Relaxed structures: Fm-3m CaF2(111) on P3121 AlPO4(0001)

7 cells of CaF2(111) on 4 of AlPO4(0001), with [3-1-2] along [11-20]; the film is strained by −3.6% and −3.6% in the plane and +4.0% along its normal. The learned potential PET-MAD placed the film on the substrate, for up to three pairs of terminations. DFT then relaxed up to 6 Å on each side of the interface, with the rest of the substrate held and the rest of the film rigid, and the same atoms of each slab alone.

The interface (24 Al, 42 Ca, 84 F, 96 O and 24 P atoms), relaxed in r2SCAN+rVV10:
270
Lattice="-9.7838 0 0 4.8919 -8.473 0 0 0 53.76" pbc="T T F"
O -2.361 -8.274 6.634
O -4.807 -4.038 6.634
O 2.926 -8.211 6.892
O 0.48 -3.975 6.892
Al 4.187 -7.574 7.976
O -5.957 -5.863 8.016
O -1.262 -5.642 7.987
P -5.176 -4.503 7.957
P -0.474 -4.415 8.047
Al 1.741 -3.338 7.976
O -8.403 -1.627 8.016
O -3.708 -1.406 7.987
P -7.622 -0.267 7.957
P -2.92 -0.179 8.047
O -3.867 -7.634 8.586
O 1.276 -7.395 8.593
O -6.313 -3.398 8.586
O -1.17 -3.158 8.593
O -4.122 -4.649 9.081
O 0.852 -4.548 9.125
O -6.568 -0.412 9.081
O -1.594 -0.312 9.125
Al -3.585 -6.176 9.768
Al 1.243 -6.166 9.812
Al -6.031 -1.939 9.768
Al -1.204 -1.93 9.812
O -2.103 -5.99 10.601
O 2.772 -5.958 10.609
O -4.549 -1.753 10.601
O 0.326 -1.721 10.609
O -4.697 -6.685 11.041
O -7.143 -2.448 11.041
O 0.216 -6.67 11.113
O -2.23 -2.434 11.113
P -1.178 -6.508 11.693
P 3.709 -6.5 11.681
P -3.624 -2.271 11.693
P 1.263 -2.264 11.681
O -1.656 -7.855 12.215
O 3.236 -7.855 12.215
O -4.102 -3.619 12.215
O 0.79 -3.619 12.215
O -6.046 -5.511 12.849
O -1.154 -5.511 12.849
O -8.492 -1.275 12.849
O -3.6 -1.275 12.849
Al -5.081 -4.237 13.518
Al -0.189 -4.237 13.518
Al -7.526 0 13.518
Al -2.635 0 13.518
O -3.6 -7.198 14.187
O 1.292 -7.198 14.187
O -6.046 -2.962 14.187
O -1.154 -2.962 14.187
O -4.102 -4.854 14.82
O 0.79 -4.854 14.82
O -6.548 -0.618 14.82
O -1.656 -0.618 14.82
P -3.573 -6.189 15.332
P 1.319 -6.189 15.332
P -6.019 -1.952 15.332
P -1.127 -1.952 15.332
O -2.153 -5.979 15.843
O 2.739 -5.979 15.843
O -4.599 -1.743 15.843
O 0.293 -1.743 15.843
O -4.434 -6.717 16.476
O 0.458 -6.717 16.476
O -6.88 -2.48 16.476
O -1.988 -2.48 16.476
Al -1.129 -6.518 17.145
Al 3.763 -6.518 17.145
Al -3.575 -2.282 17.145
Al 1.317 -2.282 17.145
O -1.75 -7.992 17.815
O 3.142 -7.992 17.815
O -4.196 -3.755 17.815
O 0.696 -3.755 17.815
O -5.975 -5.362 18.448
O -1.083 -5.362 18.448
O -8.421 -1.125 18.448
O -3.529 -1.125 18.448
P -5.083 -4.237 18.959
P -0.191 -4.237 18.959
P -7.529 0 18.959
P -2.638 0 18.959
O -3.529 -7.348 19.471
O 1.363 -7.348 19.471
O -5.975 -3.111 19.471
O -1.083 -3.111 19.471
O -4.196 -4.718 20.104
O 0.696 -4.718 20.104
O -6.642 -0.481 20.104
O -1.75 -0.481 20.104
Al -3.575 -6.191 20.773
Al 1.317 -6.191 20.773
Al -6.021 -1.955 20.773
Al -1.129 -1.955 20.773
O -1.988 -5.993 21.442
O 2.904 -5.993 21.442
O -4.434 -1.756 21.442
O 0.458 -1.756 21.442
O -4.599 -6.73 22.076
O 0.293 -6.73 22.076
O -7.045 -2.494 22.076
O -2.153 -2.494 22.076
P -1.12 -6.479 22.605
P 3.764 -6.535 22.589
P -8.465 -2.272 22.594
P -3.564 -2.229 22.607
O 3.282 -7.88 23.11
O 0.851 -3.626 23.103
O -1.704 -7.767 23.197
O -4.144 -3.526 23.197
O -6.045 -5.517 23.736
O -1.101 -5.422 23.696
O -8.531 -1.234 23.717
O -3.568 -1.18 23.711
Al -2.776 -8.389 24.431
Al -0.076 -4.239 24.444
Al -5.263 -4.139 24.378
Al 2.337 -8.455 24.475
O -1.085 -2.939 24.985
O -3.869 -7.125 25.102
O 1.504 -7.071 25.079
O -6.386 -3.028 25.11
O -6.678 -0.602 25.712
O 0.885 -4.795 25.782
O -4.098 -4.634 25.77
O -1.685 -0.691 25.804
P -3.555 -6.122 26.216
O -2.011 -5.966 26.21
P -6.178 -1.966 26.227
P -1.08 -2.035 26.234
P 1.56 -6.099 26.281
O -4.621 -1.865 26.362
O 2.909 -5.885 26.878
Al -3.717 -3.219 26.923
O 0.234 -1.888 26.914
O -2.1 -2.745 27.209
O 0.566 -6.721 27.32
Al -1.122 -6.755 27.468
O -4.043 -6.372 27.595
O -6.719 -2.381 27.566
F -1.714 -8.159 28.197
F -4.216 -3.718 28.471
F -1.485 -5.761 28.849
Ca 1.118 -2.825 28.796
F 1.559 -4.928 29.073
Ca -6.009 -5.511 29.171
F -4.048 -0.07 29.262
F 4.443 -7.752 29.358
F -0.904 -2.366 29.685
Ca -3.251 -7.564 29.878
Ca -5.626 -1.537 29.924
Ca -2.054 -0.527 30.026
Ca -2.413 -3.984 30.137
F -7.892 -1.254 30.089
Ca 0.441 -6.461 30.192
F -6.333 -3.567 30.337
F -3.969 -5.562 30.528
F -1.209 -7.867 30.837
F 2.497 -6.871 30.783
F -3.479 -2.153 30.754
F -0.527 -4.67 30.979
F -3.438 -7.753 32.227
F -5.467 -1.631 32.277
F -1.779 -0.549 32.279
F -2.602 -4.085 32.402
F 0.928 -2.853 32.41
F 0.333 -6.569 32.476
F -6.038 -5.323 32.477
Ca -6.778 -3.321 33.097
Ca -1.2 -8.119 33.195
Ca 2.403 -6.926 33.234
Ca -4.003 -5.708 33.194
Ca -0.437 -4.489 33.231
Ca -3.32 -2.086 33.208
Ca 0.257 -0.929 33.297
F -1.9 -6.133 34.006
F -4.684 -3.662 34.042
F -3.954 -0.096 34.023
F -5.332 -7.377 34.087
F 1.641 -4.907 34.069
F -1.213 -2.485 34.068
F -7.436 -1.257 34.059
F -1.171 -8.141 35.612
F 2.323 -6.931 35.612
F -3.967 -5.72 35.612
F -0.473 -4.51 35.612
F -6.762 -3.3 35.612
F -3.268 -2.089 35.612
F 0.226 -0.879 35.612
Ca -5.364 -7.334 36.456
Ca -1.87 -6.124 36.456
Ca 1.624 -4.913 36.456
Ca -4.665 -3.703 36.456
Ca -1.171 -2.493 36.456
Ca -7.461 -1.282 36.456
Ca -3.966 -0.072 36.456
F -3.266 -7.738 37.299
F 0.228 -6.528 37.299
F -6.062 -5.318 37.299
F -2.568 -4.107 37.299
F 0.927 -2.897 37.299
F -5.363 -1.686 37.299
F -1.869 -0.476 37.299
F -5.364 -7.334 38.869
F -1.87 -6.124 38.869
F 1.624 -4.913 38.869
F -4.666 -3.703 38.869
F -1.171 -2.493 38.869
F -7.461 -1.282 38.869
F -3.967 -0.072 38.869
Ca -3.268 -7.738 39.713
Ca 0.227 -6.527 39.713
Ca -6.063 -5.317 39.713
Ca -2.569 -4.106 39.713
Ca 0.925 -2.896 39.713
Ca -5.364 -1.686 39.713
Ca -1.87 -0.475 39.713
F -1.17 -8.142 40.556
F 2.324 -6.931 40.556
F -3.965 -5.721 40.556
F -0.471 -4.511 40.556
F -6.761 -3.3 40.556
F -3.267 -2.09 40.556
F 0.228 -0.879 40.556
F -3.267 -7.737 42.125
F 0.228 -6.526 42.125
F -6.062 -5.316 42.125
F -2.568 -4.106 42.125
F 0.927 -2.895 42.125
F -5.363 -1.685 42.125
F -1.869 -0.474 42.125
Ca -1.172 -8.141 42.976
Ca 2.323 -6.931 42.976
Ca -3.967 -5.72 42.976
Ca -0.473 -4.51 42.976
Ca -6.762 -3.3 42.976
Ca -3.268 -2.089 42.976
Ca 0.226 -0.879 42.976
F -5.363 -7.332 43.817
F -1.868 -6.122 43.817
F 1.626 -4.911 43.817
F -4.664 -3.701 43.817
F -1.17 -2.49 43.817
F -7.459 -1.28 43.817
F -3.965 -0.07 43.817
F -1.169 -8.141 45.364
F 2.325 -6.93 45.364
F -3.964 -5.72 45.364
F -0.47 -4.509 45.364
F -6.76 -3.299 45.364
F -3.265 -2.088 45.364
F 0.229 -0.878 45.364
Ca -5.362 -7.334 46.217
Ca -1.868 -6.123 46.217
Ca 1.627 -4.913 46.217
Ca -4.663 -3.702 46.217
Ca -1.169 -2.492 46.217
Ca -7.458 -1.282 46.217
Ca -3.964 -0.071 46.217
F -3.266 -7.736 47.096
F 0.228 -6.525 47.096
F -6.061 -5.315 47.096
F -2.567 -4.104 47.096
F 0.927 -2.894 47.096
F -5.362 -1.683 47.096
F -1.868 -0.473 47.096

The strained slab of Fm-3m CaF2(111) alone (42 Ca and 84 F atoms), relaxed in r2SCAN+rVV10:
126
Lattice="-9.7838 0 0 4.8919 -8.473 0 0 0 32" pbc="T T F"
F -5.367 -7.336 7.011
F -1.872 -6.125 7.009
F 1.621 -4.915 7.009
F -4.668 -3.704 7.01
F -1.174 -2.494 7.01
F -7.463 -1.283 7.01
F -3.969 -0.073 7.01
Ca -3.27 -7.739 7.879
Ca 0.224 -6.529 7.879
Ca -6.066 -5.318 7.88
Ca -2.572 -4.108 7.88
Ca 0.923 -2.897 7.879
Ca -5.367 -1.687 7.88
Ca -1.873 -0.476 7.88
F -1.175 -8.143 8.728
F 2.32 -6.932 8.728
F -3.97 -5.722 8.728
F -0.475 -4.512 8.727
F -6.765 -3.3 8.728
F -3.271 -2.091 8.728
F 0.224 -0.88 8.728
F -3.27 -7.739 10.275
F 0.224 -6.528 10.275
F -6.066 -5.318 10.275
F -2.572 -4.108 10.275
F 0.923 -2.897 10.275
F -5.367 -1.687 10.275
F -1.873 -0.476 10.275
Ca -1.174 -8.142 11.121
Ca 2.32 -6.932 11.121
Ca -3.97 -5.722 11.121
Ca -0.475 -4.511 11.121
Ca -6.765 -3.301 11.121
Ca -3.271 -2.09 11.121
Ca 0.224 -0.88 11.121
F -5.368 -7.336 11.965
F -1.873 -6.125 11.965
F 1.621 -4.915 11.965
F -4.669 -3.704 11.965
F -1.175 -2.494 11.965
F -7.464 -1.284 11.965
F -3.97 -0.073 11.965
F -1.174 -8.142 13.528
F 2.32 -6.932 13.528
F -3.97 -5.721 13.528
F -0.475 -4.511 13.528
F -6.765 -3.301 13.528
F -3.271 -2.09 13.528
F 0.223 -0.88 13.528
Ca -5.367 -7.335 14.372
Ca -1.873 -6.125 14.372
Ca 1.621 -4.915 14.372
Ca -4.668 -3.704 14.372
Ca -1.174 -2.494 14.372
Ca -7.464 -1.283 14.372
Ca -3.969 -0.073 14.372
F -3.269 -7.739 15.215
F 0.225 -6.529 15.215
F -6.065 -5.319 15.215
F -2.57 -4.108 15.215
F 0.924 -2.898 15.215
F -5.366 -1.687 15.215
F -1.872 -0.477 15.215
F -5.367 -7.335 16.785
F -1.873 -6.125 16.785
F 1.621 -4.915 16.785
F -4.668 -3.704 16.785
F -1.174 -2.494 16.785
F -7.464 -1.283 16.785
F -3.97 -0.073 16.785
Ca -3.271 -7.739 17.629
Ca 0.224 -6.528 17.629
Ca -6.066 -5.318 17.629
Ca -2.572 -4.107 17.629
Ca 0.923 -2.897 17.629
Ca -5.367 -1.687 17.629
Ca -1.873 -0.476 17.629
F -1.173 -8.143 18.472
F 2.321 -6.933 18.472
F -3.968 -5.722 18.472
F -0.474 -4.512 18.472
F -6.763 -3.301 18.472
F -3.269 -2.091 18.472
F 0.225 -0.88 18.472
F -3.269 -7.738 20.041
F 0.225 -6.527 20.041
F -6.065 -5.317 20.041
F -2.571 -4.106 20.041
F 0.924 -2.896 20.041
F -5.366 -1.686 20.041
F -1.872 -0.475 20.041
Ca -1.174 -8.142 20.892
Ca 2.32 -6.932 20.892
Ca -3.97 -5.721 20.892
Ca -0.475 -4.511 20.892
Ca -6.765 -3.301 20.892
Ca -3.271 -2.09 20.892
Ca 0.223 -0.88 20.892
F -5.365 -7.333 21.733
F -1.871 -6.123 21.733
F 1.623 -4.912 21.733
F -4.666 -3.702 21.733
F -1.172 -2.491 21.733
F -7.462 -1.281 21.733
F -3.968 -0.07 21.733
F -1.172 -8.142 23.28
F 2.322 -6.931 23.28
F -3.967 -5.721 23.28
F -0.473 -4.51 23.28
F -6.763 -3.3 23.28
F -3.268 -2.09 23.28
F 0.226 -0.879 23.28
Ca -5.365 -7.335 24.133
Ca -1.87 -6.124 24.133
Ca 1.624 -4.914 24.133
Ca -4.666 -3.703 24.133
Ca -1.172 -2.493 24.133
Ca -7.461 -1.282 24.133
Ca -3.967 -0.072 24.133
F -3.269 -7.737 25.012
F 0.226 -6.526 25.012
F -6.064 -5.316 25.012
F -2.57 -4.105 25.012
F 0.924 -2.895 25.012
F -5.365 -1.684 25.012
F -1.871 -0.474 25.012
